Relaxed surfaces of LaTi2Rh2 (I4/mmm)

Miller indices refer to the conventional cell with roughly a = 4.3 Å, c = 10.9 Å. A slab's termination, or an adsorbate's site, needn't be the most stable one. Unless it was free, the lattice is the bulk crystal's, which may come from another functional.

A (001) slab (6 La, 12 Rh and 12 Ti atoms), relaxed in r2SCAN:
30
Lattice="4.3023 0 0 0 8.6045 0 0 0 31.7924" pbc="T T F"
La 0 0.001 8.077
Rh 2.151 1.998 9.228
Rh 2.151 6.612 9.229
Ti 2.151 4.306 10.336
Ti 0 2.154 10.515
Ti 0 6.458 10.517
Ti 2.151 0.003 10.6
Rh 0 4.304 11.757
Rh 0 0.005 11.885
La 2.151 2.197 13.199
La 2.151 6.414 13.208
Rh 0 0.004 14.583
Rh 0 4.298 14.569
Ti 2.151 0 15.89
Ti 0 2.15 15.893
Ti 2.151 4.304 15.899
Ti 0 6.454 15.902
Rh 2.151 2.155 17.223
Rh 2.151 6.45 17.209
La 0 0.039 18.584
La 0 4.257 18.593
Rh 2.151 6.448 19.908
Rh 2.151 2.149 20.036
Ti 0 6.45 21.193
Ti 2.151 4.3 21.278
Ti 2.151 8.6 21.275
Ti 0 2.147 21.456
Rh 0 4.455 22.564
Rh 0 8.446 22.564
La 2.151 6.452 23.715

A (001) slab (3 La, 6 Rh and 6 Ti atoms), relaxed in r2SCAN with the first 5 atoms held:
15
Lattice="4.3023 0 0 0 4.3023 0 0 0 30.422" pbc="T T F"
La 2.151 2.151 13.204
Rh 0 0 14.574
Ti 2.151 0 15.896
Ti 0 2.151 15.896
Rh 2.151 2.151 17.218
La 0 0 8.015
Rh 2.151 2.151 9.161
Ti 2.151 0 10.485
Ti 0 2.151 10.485
Rh 0 0 11.783
La 0 0 18.636
Rh 2.151 2.151 19.948
Ti 2.151 0 21.312
Ti 0 2.151 21.312
Rh 0 0 22.512

A (103) slab (6 La, 12 Rh and 12 Ti atoms), relaxed in r2SCAN:
30
Lattice="4.3023 0 0 -2.1511 8.4045 0 0 0 30.7988" pbc="T T F"
Ti 2.151 1.662 7.783
Rh 0 7.663 8.323
La 2.151 4.997 8.56
Rh 0 2.507 8.811
Ti 0 0.078 9.212
Ti 0 6.8 10.607
Rh 0 4.31 10.928
La 2.151 1.791 11.205
Rh 2.151 7.666 11.624
Ti 2.151 5.158 11.962
Ti 0 3.498 13.327
Rh 0 1.005 13.697
La 0 6.889 14.038
Rh 2.151 4.358 14.347
Ti 2.151 1.859 14.699
Ti 0 0.23 16.1
Rh 2.151 6.135 16.452
La 0 3.604 16.761
Rh 2.151 1.083 17.102
Ti 0 6.995 17.472
Ti 2.151 5.335 18.837
Rh 2.151 2.827 19.175
La 0 0.298 19.594
Rh 0 6.183 19.87
Ti 0 3.694 20.191
Ti 2.151 2.011 21.587
Rh 0 7.986 21.987
La 2.151 5.496 22.239
Rh 0 2.831 22.476
Ti 0 0.427 23.016

A (104) slab (10 La, 20 Rh and 20 Ti atoms), relaxed in r2SCAN with the first 15 atoms held:
50
Lattice="4.3023 0 0 0 20.3004 0 0 0 27.0506" pbc="T T F"
Ti 2.151 4.284 12.384
Rh 2.151 6.809 12.364
La 0 9.359 12.384
Rh 2.151 11.91 12.405
Ti 2.151 14.434 12.384
Ti 0 2.46 13.525
Ti 0 12.611 13.525
Rh 0 15.135 13.505
La 2.151 17.686 13.525
Rh 0 20.236 13.546
Rh 2.151 3.162 14.646
Ti 2.151 0.637 14.666
La 0 5.712 14.666
Rh 2.151 8.262 14.687
Ti 2.151 10.787 14.666
Ti 2.151 1.434 7.779
Rh 2.151 19.275 8.012
La 0 16.85 8.078
Rh 0 2.152 8.896
Ti 0 9.699 8.947
La 2.151 4.611 8.973
Ti 0 20.014 9.015
Rh 0 7.24 9.093
Ti 2.151 7.933 10.107
Rh 2.151 10.375 10.089
Rh 2.151 15.601 10.121
La 0 12.926 10.165
Ti 2.151 18.136 10.173
La 2.151 1.083 11.214
Ti 0 6.084 11.25
Ti 0 16.236 11.249
Rh 0 3.579 11.257
Rh 0 18.794 11.256
Ti 0 8.981 15.794
Rh 0 11.492 15.777
Rh 0 16.616 15.805
Ti 0 19.154 15.846
La 2.151 14.046 15.866
La 0 2.186 16.898
Ti 2.151 7.118 16.936
Rh 2.151 19.86 16.855
Rh 2.151 4.663 16.978
Ti 2.151 17.306 16.973
Rh 0 7.809 17.941
Ti 0 15.383 18.049
Ti 0 5.357 18.11
La 2.151 10.459 18.054
Rh 0 12.917 18.111
Rh 2.151 15.977 19.076
Ti 2.151 13.615 19.235

A (105) slab (12 La, 24 Rh and 24 Ti atoms), relaxed in r2SCAN:
60
Lattice="8.6045 0 0 -2.1511 12.028 0 0 0 27.195" pbc="T T F"
La -0.001 0.099 8.102
Rh 2.087 2.608 8.274
Rh 6.515 2.608 8.271
Ti 2.14 5.017 8.291
Ti 6.46 5.015 8.279
Ti 4.301 3.122 9.291
Ti -0.003 3.206 9.373
Rh 4.302 5.562 9.472
Rh 0 5.658 9.459
La 2.155 8.082 9.722
La 6.448 8.043 9.786
Rh -0.099 10.722 10.001
Rh 4.399 10.72 10
Ti 2.157 1.206 10.285
Ti 6.445 1.205 10.282
Ti 2.15 11.247 11.034
Ti 6.453 11.284 11.223
Rh -0.002 1.773 11.474
Rh 4.302 1.764 11.488
La 2.172 4.348 11.654
La 6.43 4.339 11.659
Rh 0.002 6.846 11.924
Rh 4.3 6.836 11.93
Ti -0.002 9.35 12.096
Ti 4.303 9.35 12.096
Ti 2.153 7.47 13.086
Ti 6.45 7.454 13.112
Rh 2.152 9.989 13.218
Rh 6.453 9.956 13.318
La 2.193 0.486 13.598
La 6.412 0.487 13.597
Rh 0.001 3.045 13.877
Rh 4.301 3.012 13.977
Ti 0.003 5.547 14.083
Ti 4.3 5.531 14.109
Ti 2.15 3.651 15.099
Ti 6.455 3.652 15.099
Rh 2.154 6.165 15.265
Rh 6.451 6.155 15.271
La 0.024 8.662 15.536
La 4.281 8.653 15.541
Rh 2.151 11.237 15.707
Rh 6.455 11.228 15.721
Ti 0.001 1.717 15.972
Ti 4.303 1.754 16.161
Ti 0.009 11.796 16.913
Ti 4.296 11.795 16.91
Rh 2.054 2.281 17.195
Rh 6.552 2.279 17.194
La 0.005 4.958 17.409
La 4.299 4.919 17.473
Rh 6.453 7.343 17.736
Rh 2.152 7.439 17.723
Ti 6.456 9.795 17.822
Ti 2.152 9.879 17.904
Ti -0.006 7.986 18.916
Ti 4.313 7.984 18.904
Rh -0.061 10.393 18.924
Rh 4.367 10.393 18.921
La 0.001 0.874 19.093
